Relaxed surfaces of BiTbTe (P4/nmm)

Miller indices refer to the conventional cell with roughly a = 4.4 Å, c = 9.3 Å. A slab's termination, or an adsorbate's site, needn't be the most stable one. Unless it was free, the lattice is the bulk crystal's, which may come from another functional.

A (001) slab (4 Bi, 4 Tb and 4 Te atoms), relaxed in r2SCAN+rVV10:
12
Lattice="4.3555 0 0 0 4.3555 0 0 0 31.6755" pbc="T T F"
Te 3.267 3.267 7.6
Tb 1.089 1.089 8.569
Bi 3.267 1.089 11.18
Bi 1.089 3.267 11.18
Tb 3.267 3.267 13.825
Te 1.089 1.089 14.674
Te 3.267 3.267 17.002
Tb 1.089 1.089 17.851
Bi 3.267 1.089 20.496
Bi 1.089 3.267 20.496
Tb 3.267 3.267 23.107
Te 1.089 1.089 24.076

A (111) slab (10 Bi, 10 Tb and 10 Te atoms), relaxed in r2SCAN+rVV10:
30
Lattice="6.1596 0 0 3.0798 9.8066 0 0 0 28.3372" pbc="T T F"
Te 3.08 2.75 7.865
Tb 6.16 2.011 8.173
Bi 4.607 8.78 8.196
Bi 7.712 8.78 8.196
Te 6.16 5.007 8.724
Tb 3.08 5.706 9.111
Tb 3.08 1.003 10.601
Te 6.16 1.828 11.074
Bi 4.622 7.888 11.142
Bi 7.697 7.888 11.142
Te 3.08 4.032 11.639
Tb 6.16 4.887 11.881
Tb 6.16 0.044 13.571
Te 3.08 0.893 13.782
Bi 4.614 6.905 14.169
Bi 7.706 6.905 14.169
Te 6.16 3.11 14.555
Tb 3.08 3.96 14.766
Tb 6.16 8.923 16.456
Te 3.08 9.778 16.698
Bi 4.622 5.922 17.195
Bi 7.697 5.922 17.195
Te 3.08 2.175 17.263
Tb 6.16 3 17.736
Tb 3.08 8.104 19.226
Te 6.16 8.803 19.613
Bi 4.607 5.03 20.142
Bi 7.712 5.03 20.142
Tb 3.08 1.992 20.164
Te 6.16 1.253 20.472

A (110) slab (20 Bi, 20 Tb and 20 Te atoms), relaxed in r2SCAN+rVV10:
60
Lattice="6.1596 0 0 0 18.6208 0 0 0 30.779" pbc="T T F"
Bi 1.54 0 7.67
Bi 4.62 0 7.67
Te 3.08 5.855 9.174
Te 0 12.766 9.174
Te 0 3.456 9.272
Te 3.08 15.165 9.272
Tb 3.08 2.684 9.464
Tb 0 15.936 9.464
Tb 0 6.462 9.646
Tb 3.08 12.159 9.646
Bi 1.54 9.31 10.559
Bi 4.62 9.31 10.559
Bi 1.54 0 10.714
Bi 4.62 0 10.714
Tb 0 2.607 12.334
Tb 3.08 6.692 12.321
Tb 0 11.929 12.321
Tb 3.08 16.014 12.334
Te 3.08 3.501 12.372
Te 0 15.12 12.372
Te 0 5.766 12.478
Te 3.08 12.855 12.478
Bi 1.54 9.31 13.691
Bi 4.62 9.31 13.691
Bi 1.54 0 13.916
Bi 4.62 0 13.916
Tb 3.08 2.595 15.361
Te 0 3.488 15.414
Te 3.08 5.822 15.365
Tb 0 6.715 15.418
Tb 3.08 11.906 15.418
Te 0 12.799 15.365
Te 3.08 15.133 15.414
Tb 0 16.026 15.361
Bi 1.54 9.31 16.863
Bi 4.62 9.31 16.863
Bi 1.54 0 17.088
Bi 4.62 0 17.088
Te 3.08 3.544 18.301
Te 0 15.077 18.301
Te 0 5.81 18.407
Tb 3.08 6.703 18.445
Tb 0 11.917 18.445
Te 3.08 12.811 18.407
Tb 0 2.618 18.458
Tb 3.08 16.002 18.458
Bi 1.54 9.31 20.064
Bi 4.62 9.31 20.064
Bi 1.54 0 20.22
Bi 4.62 0 20.22
Tb 3.08 2.848 21.133
Tb 0 15.773 21.133
Tb 0 6.626 21.315
Tb 3.08 11.995 21.315
Te 3.08 5.855 21.507
Te 0 12.766 21.507
Te 0 3.455 21.605
Te 3.08 15.166 21.605
Bi 1.54 9.31 23.109
Bi 4.62 9.31 23.109

A (101) slab (8 Bi, 8 Tb and 8 Te atoms), relaxed in r2SCAN+rVV10:
24
Lattice="4.3555 0 0 0 10.2788 0 0 0 30.1733" pbc="T T F"
Te 3.267 1.758 7.74
Bi 3.267 7.431 7.73
Tb 1.089 0.196 9.252
Tb 3.267 4.415 9.292
Bi 1.089 7.115 9.795
Te 1.089 2.895 10.817
Te 3.267 10.174 11.614
Bi 3.267 6.114 12.104
Tb 3.267 2.783 13.103
Tb 1.089 8.532 13.196
Bi 1.089 5.257 14.017
Te 1.089 1.087 14.637
Te 3.267 8.397 15.536
Bi 3.267 4.228 16.157
Tb 3.267 0.952 16.977
Tb 1.089 6.701 17.07
Bi 1.089 3.37 18.069
Te 1.089 9.589 18.559
Te 3.267 6.59 19.356
Bi 3.267 2.37 20.378
Tb 1.089 5.069 20.882
Tb 3.267 9.289 20.921
Bi 1.089 2.054 22.443
Te 1.089 7.726 22.434
